Relaxed structures from a DFT study of interstitial N at the coincidence interface of C54 TiSi2(001) with Ru(0001)

They can include metastable forms and reference structures, such as a clean host or a free molecule. Learned potentials proposed many of the starting structures, and made any amorphous part.

A slab (Ru48Si56Ti28), relaxed in r2SCAN with the first 24 atoms held:
132
Lattice="9.5153 0 0 4.7153 8.2648 0 0 0 34.15" pbc="T T F"
Ru 4.803 2.753 12.722
Ru 9.56 2.753 12.722
Ru 7.16 6.886 12.722
Ru 11.917 6.886 12.722
Ru 0.071 0.02 12.765
Ru 4.828 0.02 12.765
Ru 2.451 1.391 12.802
Ru 7.209 1.391 12.802
Ru 2.429 4.152 12.765
Ru 7.186 4.152 12.765
Ru 4.808 5.523 12.802
Ru 9.566 5.523 12.802
Si 1.7 2.829 14.694
Si 6.458 2.829 14.694
Si 4.114 4.127 14.698
Si 8.872 4.127 14.698
Si 4.057 6.962 14.694
Si 8.815 6.962 14.694
Si 6.471 8.259 14.698
Si 11.229 8.259 14.698
Ti 4.128 1.396 14.869
Ti 8.885 1.396 14.869
Ti 6.485 5.529 14.869
Ti 11.243 5.529 14.869
Ru 1.663 0.004 6.504
Ru 6.421 0.002 6.504
Ru 4.032 1.384 6.505
Ru 8.79 1.382 6.505
Ru 1.65 2.763 6.503
Ru 6.407 2.765 6.503
Ru 4.021 4.135 6.504
Ru 8.778 4.137 6.504
Ru 6.39 5.514 6.505
Ru 11.147 5.516 6.505
Ru 4.006 6.898 6.504
Ru 8.765 6.896 6.503
Ru 0.073 0.011 8.525
Ru 4.83 0.011 8.525
Ru 2.445 1.387 8.524
Ru 7.203 1.387 8.524
Ru 4.816 2.761 8.523
Ru 9.574 2.761 8.522
Ru 2.431 4.144 8.525
Ru 7.188 4.143 8.525
Ru 4.803 5.519 8.524
Ru 9.561 5.519 8.524
Ru 7.174 6.894 8.522
Ru 11.931 6.893 8.523
Ru 1.664 0.004 10.619
Ru 6.421 0.004 10.619
Ru 4.026 1.385 10.639
Ru 8.784 1.384 10.639
Ru 1.639 2.765 10.619
Ru 6.396 2.765 10.62
Ru 4.021 4.136 10.619
Ru 8.779 4.136 10.619
Ru 6.384 5.517 10.639
Ru 11.142 5.517 10.639
Ru 3.996 6.897 10.62
Ru 8.754 6.897 10.62
Si 0.667 0.799 16.948
Si 5.425 0.797 16.947
Ti 5.36 3.551 16.914
Ti 10.117 3.551 16.917
Si 3.024 4.931 16.946
Si 7.782 4.931 16.947
Ti 7.717 7.683 16.918
Ti 12.475 7.683 16.914
Si 2.936 2.164 16.959
Si 7.694 2.164 16.958
Si 5.294 6.297 16.958
Si 10.052 6.296 16.96
Si 3.047 0.811 19.082
Si 7.808 0.809 19.077
Si 5.337 2.153 19.068
Si 10.094 2.152 19.076
Ti 2.992 3.547 19.085
Ti 7.752 3.546 19.085
Si 5.406 4.941 19.075
Si 10.164 4.943 19.083
Si 7.695 6.284 19.076
Si 12.45 6.285 19.07
Ti 5.351 7.678 19.087
Ti 10.108 7.679 19.087
Si 4.166 0.086 21.213
Si 8.923 0.083 21.213
Ti 1.81 1.48 21.219
Ti 6.568 1.474 21.204
Si 4.216 2.871 21.206
Si 8.972 2.87 21.215
Si 6.524 4.218 21.206
Si 11.283 4.219 21.215
Ti 4.169 5.615 21.205
Ti 8.926 5.609 21.219
Si 6.574 7.003 21.213
Si 11.333 7.006 21.213
Si 1.8 0.066 23.34
Si 6.54 0.077 23.343
Ti 4.195 1.488 23.336
Ti 8.952 1.472 23.341
Si 6.605 2.877 23.314
Si 4.138 4.21 23.312
Ti 6.548 5.601 23.337
Ti 11.306 5.617 23.341
Si 4.203 7.01 23.344
Si 8.942 7.022 23.34
Si 1.821 2.888 23.355
Si 8.921 4.199 23.355
Ti 5.37 3.543 25.432
Si 0.654 0.76 25.461
Si 5.418 0.854 25.484
Si 2.965 2.155 25.472
Si 7.724 2.154 25.464
Si 3.019 4.934 25.465
Si 7.778 4.93 25.473
Si 5.325 6.234 25.485
Si 10.088 6.325 25.46
Ti 7.728 7.675 25.518
Ti 12.486 7.677 25.501
Ti 10.129 3.543 25.558
Si 3.053 0.919 27.609
Si 7.803 0.88 27.596
Si 10.148 1.92 27.604
Ti 7.819 3.524 27.607
Ti 2.929 3.562 27.604
Si 10.11 5.165 27.602
Si 7.692 6.167 27.611
Si 12.454 6.208 27.596
Ti 5.362 7.595 27.595
Ti 10.097 7.755 27.594
Si 5.338 2.288 27.657
Si 5.411 4.793 27.659
